Relaxed structures: Hg0.375Zn0.625S0.25Te0.75/MgS on Zn0.5625Cd0.4375Se(001)

Each layer is strained to the substrate's lattice, and an alloy is one quasirandom cell.

Bulk Hg0.375Zn0.625S0.25Te0.75, strained in its (001) plane (6 Hg, 4 S, 12 Te and 10 Zn atoms), relaxed in r2SCAN+rVV10:
32
Lattice="8.276 0 0 0 8.276 0 0 0 12.7169" pbc="T T T"
Zn 4.081 4.351 0.655
Hg 4.104 8.243 0.68
Hg 0.004 4.118 0.833
Hg 8.253 0.012 0.912
Te 2.221 4.188 2.51
Te 6.029 4.199 2.461
Te 2.126 8.236 2.634
Te 6.11 8.236 2.625
Zn 2.117 2.094 4.05
Zn 6.12 2.109 4.057
Zn 2.276 6.191 4.205
Zn 6.003 6.18 4.227
Te 0.022 6.157 5.527
Te 8.274 2.133 5.561
Te 4.106 2.021 5.705
S 4.114 6.273 5.671
Zn 4.06 4.32 6.945
Zn 0.089 4.174 7.152
Zn 4.118 8.129 7.253
Hg 0.042 8.249 7.364
Te 6.157 4.187 8.458
S 6.028 8.117 8.583
Te 2.145 4.175 8.717
S 2.278 8.196 8.794
Hg 6.164 1.916 10.03
Zn 2.175 1.886 10.072
Zn 2.279 6.335 10.26
Hg 6.062 6.185 10.361
Te 0.105 2.009 11.689
Te 4.069 2.212 11.839
Te 0.136 6.254 11.759
S 3.996 6.16 11.879

A superlattice of the two layers (9 Hg, 24 Mg, 29 S, 19 Te and 15 Zn atoms), relaxed in r2SCAN:
96
Lattice="8.276 0 0 0 8.276 0 0 0 35.1454" pbc="T T T"
Zn 4.158 4.123 0.732
Hg 4.165 0.036 0.752
Hg 8.248 8.217 0.769
Hg 8.274 4.173 0.935
Te 2.242 4.143 2.531
Te 6.049 4.16 2.567
Te 2.085 8.219 2.569
Te 6.194 8.242 2.64
Zn 2.101 2.04 4.053
Zn 6.188 2.078 4.126
Zn 2.28 6.185 4.18
Zn 5.995 6.187 4.245
Te 0.031 6.15 5.526
Te 0.036 2.097 5.626
Te 4.11 1.989 5.69
S 4.103 6.264 5.67
Zn 4.059 4.292 6.938
Zn 0.094 4.174 7.161
Zn 4.117 8.121 7.258
Hg 0.043 8.203 7.414
Te 6.154 4.168 8.46
S 6.019 8.102 8.596
Te 2.151 4.169 8.722
S 2.284 8.192 8.806
Zn 2.164 1.884 10.088
Hg 6.153 1.901 10.052
Zn 2.274 6.33 10.263
Hg 6.032 6.157 10.376
Te 0.1 2.003 11.698
Te 0.122 6.288 11.744
Te 4.054 2.196 11.856
S 3.973 6.156 11.89
Zn 4.051 4.345 13.381
Hg 4.07 8.23 13.428
Hg 0.009 4.147 13.509
Hg 8.274 0.016 13.662
Te 6.034 4.224 15.129
Te 2.187 4.212 15.226
Te 6.102 8.254 15.336
Te 2.121 8.249 15.413
Zn 6.127 2.157 16.726
Zn 2.095 2.145 16.795
Zn 6.014 6.177 16.909
Zn 2.217 6.176 16.973
Te 8.234 2.125 18.278
Te 8.239 6.188 18.317
Te 4.135 2.114 18.382
S 4.133 6.201 18.367
Mg 4.136 8.127 19.902
Mg 8.259 0.02 20.037
Mg 4.135 4.326 19.957
Mg 8.26 4.153 20.11
S 2.1 4.184 21.343
S 2.095 8.26 21.298
S 6.161 8.258 21.316
S 6.157 4.183 21.36
Mg 2.107 2.072 22.617
Mg 6.159 2.072 22.628
Mg 2.071 6.233 22.688
Mg 6.195 6.232 22.7
S 8.275 2.077 23.898
S 4.131 2.077 23.988
S 4.13 6.222 24.011
S 8.275 6.222 23.981
Mg 0 0.034 25.272
Mg 4.137 0.018 25.32
Mg 0 4.127 25.269
Mg 4.136 4.142 25.317
S 2.054 0.016 26.602
S 6.222 0.016 26.602
S 2.053 4.139 26.611
S 6.223 4.139 26.61
Mg 2.058 2.071 27.938
Mg 6.224 2.071 27.941
Mg 2.056 6.221 27.922
Mg 6.225 6.22 27.925
S 4.139 2.063 29.224
S 4.139 6.221 29.218
S 0.005 2.056 29.271
S 0.005 6.231 29.259
Mg 4.139 4.141 30.529
Mg 0.009 0.001 30.627
Mg 4.14 0.005 30.561
Mg 0.009 4.147 30.558
S 6.202 4.136 31.835
S 2.103 0.005 31.925
S 6.185 0.004 31.913
S 2.084 4.137 31.851
Mg 2.074 2.099 33.219
Mg 6.218 2.101 33.2
Mg 2.111 6.18 33.209
Mg 6.179 6.177 33.19
S -0.001 6.16 34.419
S 0 2.094 34.499
S 4.155 2.217 34.526
S 4.154 6.075 34.558
